Relaxed structures: Pnma Co2Si(001) on Fd-3m LaRh2(111)

6 cells of Co2Si(001) on 4 of LaRh2(111), with [100] along [1-21]; the film is strained by −1.7% and −2.6% in the plane and +1.9% along its normal. The learned potential PET-MAD placed the film on the substrate, for up to three pairs of terminations. DFT then relaxed up to 6 Å on each side of the interface, with the rest of the substrate held and the rest of the film rigid, and the same atoms of each slab alone.

The interface (96 Co, 24 La, 48 Rh and 48 Si atoms), relaxed in r2SCAN+rVV10:
216
Lattice="0 9.3423 0 -10.7876 0 0 0 0 40.32" pbc="T T F"
La -10.779 3.122 6.682
La -5.385 3.122 6.682
La -8.082 7.793 6.682
La -2.688 7.793 6.682
Rh -9.451 0.762 8.128
Rh -6.714 0.768 8.135
Rh -4.057 0.762 8.128
Rh -1.32 0.768 8.135
Rh -8.085 3.136 8.133
Rh -2.691 3.136 8.133
Rh -9.411 5.439 8.135
Rh -6.754 5.433 8.128
Rh -4.017 5.439 8.135
Rh -1.36 5.433 8.128
Rh -10.782 7.807 8.133
Rh -5.388 7.807 8.133
La -5.394 3.112 9.879
La -0.001 3.112 9.879
La -8.091 7.784 9.879
La -2.698 7.784 9.879
Rh -8.089 1.554 10.255
Rh -2.696 1.554 10.255
Rh -10.786 6.225 10.255
Rh -5.392 6.225 10.255
La -8.093 4.67 10.877
La -2.699 4.67 10.877
La -5.396 9.341 10.877
La -0.003 9.341 10.877
Rh -8.091 0 12.515
Rh -2.697 0 12.515
Rh -9.439 2.336 12.515
Rh -6.742 2.336 12.515
Rh -4.045 2.336 12.515
Rh -1.348 2.336 12.515
Rh -5.394 4.671 12.515
Rh 0 4.671 12.515
Rh -9.439 7.007 12.515
Rh -6.742 7.007 12.515
Rh -4.045 7.007 12.515
Rh -1.348 7.007 12.515
La -0.024 0.011 14.16
La -8.069 4.683 14.159
La -2.708 4.661 14.226
La -5.382 9.333 14.226
Rh -5.334 3.089 14.736
Rh -0.039 3.13 14.665
Rh -8.055 7.802 14.664
Rh -2.757 7.761 14.738
La -8.05 1.588 15.29
La -0.044 6.259 15.295
La -2.739 1.545 15.353
La -5.351 6.218 15.352
Rh -0.09 1.601 16.786
Rh -9.448 3.952 16.788
Rh -8.007 6.273 16.781
Rh -9.434 8.623 16.788
Rh -6.686 3.912 16.891
Rh -1.303 3.997 16.894
Rh -1.407 8.581 16.899
Rh -6.791 8.668 16.889
Rh -5.389 1.611 17.041
Rh -4.022 3.921 17.014
Rh -2.703 6.283 17.046
Rh -4.072 8.591 17.018
La -8.422 1.714 18.598
La -10.447 6.386 18.61
La -2.583 1.658 18.718
La -5.52 6.331 18.717
Rh -8.131 4.661 18.93
Rh -10.744 9.335 18.934
Rh -5.642 0.042 19.218
Rh -2.463 4.714 19.219
Co -0.447 1.47 20.74
Si -0.575 3.693 20.736
Co -7.669 6.14 20.74
Si -7.541 8.362 20.734
Co -7.523 1.347 20.776
Co -4.147 1.451 20.752
Si -4.071 3.716 20.797
Co -0.598 6.023 20.771
Co -3.97 6.121 20.753
Si -4.043 8.386 20.799
Si -7.558 3.632 20.932
Si -0.564 8.306 20.929
Co -9.431 0.139 21.573
Co -9.476 4.811 21.577
Co -2.302 0.214 21.719
Co -5.815 4.884 21.718
Co -5.804 0.171 21.799
Co -2.312 4.842 21.8
Co -9.426 2.519 22.01
Co -2.287 2.55 22.041
Co -9.481 7.191 22.009
Co -5.83 7.22 22.042
Co -5.835 2.572 22.097
Co -2.284 7.244 22.096
Si -7.657 1.469 22.996
Si -4.049 1.456 23.005
Si -0.466 1.462 22.967
Si -7.653 6.135 22.966
Si -4.069 6.127 23.005
Si -0.461 6.14 22.993
Co -0.454 3.844 23.182
Co -7.656 3.875 23.233
Co -7.664 8.516 23.181
Co -0.463 8.546 23.232
Co -4.062 3.852 23.254
Co -4.055 8.523 23.255
Co -9.456 0.765 24.113
Co -9.45 5.437 24.113
Co -5.862 0.785 24.152
Co -2.253 0.776 24.155
Co -5.866 5.447 24.154
Co -2.256 5.456 24.152
Si -9.456 3.196 24.396
Si -5.867 3.207 24.433
Si -2.247 3.207 24.409
Si -9.45 7.868 24.396
Si -5.872 7.878 24.408
Si -2.251 7.878 24.433
Co -0.455 2.113 25.243
Co -7.663 6.784 25.243
Co -7.668 2.112 25.257
Co -4.053 2.118 25.26
Co -4.065 6.789 25.26
Co -0.45 6.784 25.256
Co -0.461 4.441 25.648
Co -7.657 9.112 25.648
Co -7.66 4.443 25.665
Co -4.057 4.445 25.664
Co -4.061 9.117 25.664
Co -0.458 9.114 25.664
Si -9.453 0.885 26.465
Si -5.857 0.885 26.465
Si -2.261 0.885 26.465
Si -9.453 5.556 26.465
Si -5.857 5.556 26.465
Si -2.261 5.556 26.465
Co -9.453 3.126 26.776
Co -5.857 3.126 26.776
Co -2.261 3.126 26.776
Co -9.453 7.797 26.776
Co -5.857 7.797 26.776
Co -2.261 7.797 26.776
Co -7.655 1.508 27.683
Co -4.059 1.508 27.683
Co -0.463 1.508 27.683
Co -7.655 6.18 27.683
Co -4.059 6.18 27.683
Co -0.463 6.18 27.683
Si -7.655 3.749 27.994
Si -4.059 3.749 27.994
Si -0.463 3.749 27.994
Si -7.655 8.42 27.994
Si -4.059 8.42 27.994
Si -0.463 8.42 27.994
Co -9.453 0.176 28.778
Co -5.857 0.176 28.778
Co -2.261 0.176 28.778
Co -9.453 4.847 28.778
Co -5.857 4.847 28.778
Co -2.261 4.847 28.778
Co -9.453 2.51 29.187
Co -5.857 2.51 29.187
Co -2.261 2.51 29.187
Co -9.453 7.181 29.187
Co -5.857 7.181 29.187
Co -2.261 7.181 29.187
Si -7.655 1.432 30.01
Si -4.059 1.432 30.01
Si -0.463 1.432 30.01
Si -7.655 6.103 30.01
Si -4.059 6.103 30.01
Si -0.463 6.103 30.01
Co -7.656 3.856 30.317
Co -4.06 3.856 30.317
Co -0.464 3.856 30.317
Co -7.656 8.527 30.317
Co -4.06 8.527 30.317
Co -0.464 8.527 30.317
Co -9.454 0.787 31.17
Co -5.859 0.787 31.17
Co -2.263 0.787 31.17
Co -9.454 5.458 31.17
Co -5.859 5.458 31.17
Co -2.263 5.458 31.17
Si -9.454 3.173 31.454
Si -5.859 3.173 31.454
Si -2.263 3.173 31.454
Si -9.454 7.844 31.454
Si -5.859 7.844 31.454
Si -2.263 7.844 31.454
Co -7.658 2.089 32.368
Co -4.062 2.089 32.368
Co -0.466 2.089 32.368
Co -7.658 6.76 32.368
Co -4.062 6.76 32.368
Co -0.466 6.76 32.368
Co -7.658 4.448 32.705
Co -4.062 4.448 32.705
Co -0.466 4.448 32.705
Co -7.658 9.119 32.705
Co -4.062 9.119 32.705
Co -0.466 9.119 32.705
Si -9.457 0.979 33.513
Si -5.861 0.979 33.513
Si -2.265 0.979 33.513
Si -9.457 5.65 33.513
Si -5.861 5.65 33.513
Si -2.265 5.65 33.513
Co -9.454 3.258 33.673
Co -5.858 3.258 33.673
Co -2.263 3.258 33.673
Co -9.454 7.93 33.673
Co -5.858 7.93 33.673
Co -2.263 7.93 33.673

The strained slab of Pnma Co2Si(001) alone (96 Co and 48 Si atoms), relaxed in r2SCAN+rVV10:
144
Lattice="0 9.3423 0 -10.7876 0 0 0 0 25.92" pbc="T T F"
Co -7.656 1.452 6.459
Co -4.061 1.452 6.459
Co -0.465 1.452 6.459
Co -7.656 6.124 6.459
Co -4.061 6.123 6.459
Co -0.465 6.123 6.459
Si -7.656 3.737 6.621
Si -4.061 3.737 6.621
Si -0.465 3.737 6.621
Si -7.656 8.408 6.621
Si -4.061 8.408 6.621
Si -0.465 8.408 6.621
Co -9.454 0.224 7.464
Co -5.859 0.224 7.464
Co -2.263 0.224 7.464
Co -9.454 4.895 7.464
Co -5.859 4.895 7.464
Co -2.263 4.895 7.464
Co -9.454 2.595 7.751
Co -5.859 2.595 7.751
Co -2.263 2.595 7.751
Co -9.454 7.267 7.751
Co -5.859 7.267 7.751
Co -2.263 7.267 7.751
Si -7.656 1.484 8.684
Si -4.061 1.484 8.684
Si -0.465 1.484 8.684
Si -7.656 6.155 8.684
Si -4.061 6.155 8.684
Si -0.465 6.155 8.684
Co -7.656 3.875 8.98
Co -4.061 3.875 8.98
Co -0.465 3.875 8.98
Co -7.656 8.546 8.98
Co -4.061 8.546 8.98
Co -0.465 8.546 8.98
Co -9.454 0.795 9.866
Co -5.859 0.795 9.866
Co -2.263 0.795 9.866
Co -9.454 5.466 9.866
Co -5.859 5.466 9.866
Co -2.263 5.466 9.866
Si -9.454 3.218 10.147
Si -5.858 3.218 10.147
Si -2.263 3.218 10.147
Si -9.454 7.889 10.147
Si -5.858 7.889 10.147
Si -2.263 7.889 10.147
Co -7.656 2.128 10.981
Co -4.061 2.128 10.981
Co -0.465 2.128 10.981
Co -7.656 6.799 10.981
Co -4.061 6.799 10.981
Co -0.465 6.799 10.981
Co -7.656 4.46 11.396
Co -4.06 4.46 11.396
Co -0.465 4.46 11.396
Co -7.656 9.131 11.396
Co -4.06 9.131 11.396
Co -0.465 9.131 11.396
Si -9.454 0.908 12.196
Si -5.858 0.908 12.196
Si -2.263 0.908 12.196
Si -9.454 5.579 12.196
Si -5.858 5.579 12.196
Si -2.263 5.579 12.196
Co -9.454 3.149 12.507
Co -5.858 3.149 12.507
Co -2.262 3.149 12.507
Co -9.454 7.82 12.507
Co -5.858 7.82 12.507
Co -2.262 7.82 12.507
Co -7.656 1.532 13.414
Co -4.06 1.532 13.414
Co -0.465 1.532 13.414
Co -7.656 6.203 13.414
Co -4.06 6.203 13.414
Co -0.465 6.203 13.414
Si -7.656 3.772 13.724
Si -4.06 3.772 13.724
Si -0.465 3.772 13.724
Si -7.656 8.443 13.724
Si -4.06 8.443 13.724
Si -0.465 8.443 13.724
Co -9.454 0.199 14.509
Co -5.858 0.199 14.509
Co -2.263 0.199 14.509
Co -9.454 4.87 14.509
Co -5.858 4.87 14.509
Co -2.263 4.87 14.509
Co -9.454 2.533 14.918
Co -5.858 2.533 14.918
Co -2.262 2.533 14.918
Co -9.454 7.204 14.918
Co -5.858 7.204 14.918
Co -2.262 7.204 14.918
Si -7.656 1.455 15.741
Si -4.06 1.455 15.741
Si -0.465 1.455 15.741
Si -7.656 6.126 15.741
Si -4.06 6.126 15.741
Si -0.465 6.126 15.741
Co -7.657 3.879 16.047
Co -4.061 3.879 16.047
Co -0.466 3.879 16.047
Co -7.657 8.55 16.047
Co -4.061 8.55 16.047
Co -0.466 8.55 16.047
Co -9.456 0.81 16.901
Co -5.86 0.81 16.901
Co -2.264 0.81 16.901
Co -9.456 5.481 16.901
Co -5.86 5.481 16.901
Co -2.264 5.481 16.901
Si -9.456 3.196 17.185
Si -5.86 3.196 17.185
Si -2.264 3.196 17.185
Si -9.456 7.867 17.185
Si -5.86 7.867 17.185
Si -2.264 7.867 17.185
Co -7.659 2.112 18.099
Co -4.063 2.112 18.099
Co -0.467 2.112 18.099
Co -7.659 6.783 18.099
Co -4.063 6.783 18.099
Co -0.467 6.783 18.099
Co -7.659 4.471 18.436
Co -4.063 4.471 18.436
Co -0.467 4.471 18.436
Co -7.659 9.142 18.436
Co -4.063 9.142 18.436
Co -0.467 9.142 18.436
Si -9.458 1.002 19.244
Si -5.862 1.002 19.244
Si -2.266 1.002 19.244
Si -9.458 5.673 19.244
Si -5.862 5.673 19.244
Si -2.266 5.673 19.244
Co -9.456 3.281 19.404
Co -5.86 3.281 19.404
Co -2.264 3.281 19.404
Co -9.456 7.953 19.404
Co -5.86 7.953 19.404
Co -2.264 7.953 19.404

The interface (96 Co, 24 La, 48 Rh and 48 Si atoms), relaxed in r2SCAN+rVV10:
216
Lattice="0 9.3423 0 -10.7876 0 0 0 0 40.32" pbc="T T F"
Rh -10.781 0 6.904
Rh -5.387 0 6.904
Rh -8.084 4.672 6.904
Rh -2.69 4.672 6.904
La -5.394 3.104 7.131
La 0 3.104 7.131
La -8.091 7.775 7.131
La -2.697 7.775 7.131
Rh -9.422 0.775 8.942
Rh -6.756 0.78 8.938
Rh -4.029 0.775 8.942
Rh -1.362 0.78 8.938
Rh -8.092 3.092 8.934
Rh -2.698 3.092 8.934
Rh -6.726 5.446 8.942
Rh -1.332 5.446 8.942
Rh -9.453 5.451 8.938
Rh -4.059 5.451 8.938
Rh -5.395 7.764 8.934
Rh -0.001 7.764 8.934
La -5.396 3.107 10.534
La -0.002 3.107 10.534
La -8.093 7.778 10.534
La -2.699 7.778 10.534
Rh -8.089 1.551 11.144
Rh -2.696 1.551 11.144
Rh -10.786 6.222 11.144
Rh -5.392 6.222 11.144
La -8.093 4.665 11.672
La -2.699 4.665 11.672
La -5.396 9.336 11.672
La -0.002 9.336 11.672
Rh -8.091 0 13.346
Rh -2.697 0 13.346
Rh -9.439 2.336 13.346
Rh -6.742 2.336 13.346
Rh -4.045 2.336 13.346
Rh -1.348 2.336 13.346
Rh -5.394 4.671 13.346
Rh 0 4.671 13.346
Rh -9.439 7.007 13.346
Rh -6.742 7.007 13.346
Rh -4.045 7.007 13.346
Rh -1.348 7.007 13.346
La -5.387 0 14.891
La -8.078 4.65 14.936
La -2.689 4.672 14.875
La 0 9.338 14.932
Rh -2.686 7.79 15.444
Rh -10.705 3.089 15.583
Rh -5.401 3.134 15.62
Rh -8.138 7.738 15.593
La -8.085 1.546 15.982
La -10.723 6.202 15.986
La -2.697 1.565 16.067
La -5.429 6.17 16.061
Rh -2.674 6.14 17.478
Rh -4.06 8.529 17.515
Rh -1.297 8.563 17.538
Rh -1.4 3.743 17.625
Rh -6.681 8.475 17.633
Rh -10.727 1.488 17.802
Rh -5.385 1.513 17.786
Rh -3.972 3.805 17.848
Rh -6.69 3.974 17.877
Rh -8.081 6.177 17.853
Rh -9.431 3.903 17.954
Rh -9.439 8.524 18.079
La -7.827 1.485 19.073
La -0.424 6.165 19.068
La -2.76 1.069 19.305
La -4.933 6.246 19.264
Co -0.394 3.003 19.694
Co -7.642 7.634 19.733
Si -5.315 3.274 19.817
Co -9.821 1.295 20.49
Co -9.123 5.931 20.49
Co -5.816 1.286 20.68
Si -9.596 8.307 20.669
Si -2.315 3.562 20.759
Si -9.265 3.683 20.762
Co -2.412 5.75 20.865
Si -2.339 7.939 20.946
Si -5.908 8.394 20.913
Co -7.003 4.522 20.964
Co -4.404 4.613 21.472
Co -7.8 0.008 21.648
Co -0.358 4.647 21.603
Co -3.989 9.305 21.615
Co -0.654 9.306 21.596
Co -7.751 2.385 21.919
Co -4.064 2.389 21.87
Co -0.526 2.354 21.992
Co -7.691 6.989 21.99
Co -0.455 6.991 21.968
Co -4.177 7.014 22.063
Si -2.325 1.279 22.723
Si -5.953 5.84 22.674
Si -9.52 1.248 22.817
Si -9.465 5.872 22.797
Si -5.915 1.268 22.876
Si -2.318 6.022 23.002
Co -5.973 3.608 23.08
Co -2.313 3.757 23.051
Co -9.509 8.323 23.116
Co -9.548 3.635 23.16
Co -5.958 8.342 23.172
Co -2.288 8.358 23.203
Co -7.735 0.614 24.037
Co -4.095 0.619 24.009
Co -0.537 0.637 24.025
Co -7.704 5.279 24.01
Co -4.173 5.274 24.013
Co -0.493 5.288 24.034
Si -7.731 3.038 24.338
Si -4.121 3.04 24.26
Si -0.556 3.047 24.335
Si -7.727 7.705 24.345
Si -4.133 7.717 24.343
Si -0.501 7.72 24.351
Co -5.912 1.938 25.134
Co -2.344 1.944 25.115
Co -9.505 6.596 25.14
Co -5.924 6.595 25.132
Co -9.522 1.932 25.15
Co -2.325 6.622 25.178
Co -5.92 4.262 25.541
Co -2.333 4.271 25.533
Co -9.52 8.938 25.55
Co -9.514 4.266 25.556
Co -5.917 8.94 25.558
Co -2.325 8.953 25.577
Si -7.72 0.708 26.359
Si -4.124 0.708 26.359
Si -0.528 0.708 26.359
Si -7.72 5.379 26.359
Si -4.124 5.379 26.359
Si -0.528 5.379 26.359
Co -7.72 2.948 26.669
Co -4.124 2.948 26.669
Co -0.528 2.948 26.669
Co -7.72 7.619 26.669
Co -4.124 7.619 26.669
Co -0.528 7.619 26.669
Co -9.518 1.331 27.576
Co -5.922 1.331 27.576
Co -2.326 1.331 27.576
Co -9.518 6.002 27.576
Co -5.922 6.002 27.576
Co -2.326 6.002 27.576
Si -9.518 3.571 27.887
Si -5.922 3.571 27.887
Si -2.326 3.571 27.887
Si -9.518 8.242 27.887
Si -5.922 8.242 27.887
Si -2.326 8.242 27.887
Co -7.72 4.67 28.671
Co -4.124 4.67 28.671
Co -0.528 4.67 28.671
Co -7.72 9.341 28.671
Co -4.124 9.341 28.671
Co -0.528 9.341 28.671
Co -7.72 2.332 29.08
Co -4.124 2.332 29.08
Co -0.528 2.332 29.08
Co -7.72 7.003 29.08
Co -4.124 7.003 29.08
Co -0.528 7.003 29.08
Si -9.518 1.254 29.903
Si -5.922 1.254 29.903
Si -2.326 1.254 29.903
Si -9.518 5.926 29.903
Si -5.922 5.926 29.903
Si -2.326 5.926 29.903
Co -9.519 3.678 30.21
Co -5.923 3.678 30.21
Co -2.327 3.678 30.21
Co -9.519 8.35 30.21
Co -5.923 8.35 30.21
Co -2.327 8.35 30.21
Co -7.721 0.61 31.063
Co -4.125 0.61 31.063
Co -0.529 0.61 31.063
Co -7.721 5.281 31.063
Co -4.125 5.281 31.063
Co -0.529 5.281 31.063
Si -7.721 2.995 31.347
Si -4.125 2.995 31.347
Si -0.529 2.995 31.347
Si -7.721 7.666 31.347
Si -4.125 7.666 31.347
Si -0.529 7.666 31.347
Co -9.52 1.912 32.261
Co -5.924 1.912 32.261
Co -2.329 1.912 32.261
Co -9.52 6.583 32.261
Co -5.924 6.583 32.261
Co -2.329 6.583 32.261
Co -9.521 4.27 32.599
Co -5.925 4.27 32.599
Co -2.329 4.27 32.599
Co -9.521 8.942 32.599
Co -5.925 8.942 32.599
Co -2.329 8.942 32.599
Si -7.723 0.801 33.407
Si -4.127 0.801 33.407
Si -0.531 0.801 33.407
Si -7.723 5.472 33.407
Si -4.127 5.472 33.407
Si -0.531 5.472 33.407
Co -7.721 3.081 33.566
Co -4.125 3.081 33.566
Co -0.529 3.081 33.566
Co -7.721 7.752 33.566
Co -4.125 7.752 33.566
Co -0.529 7.752 33.566
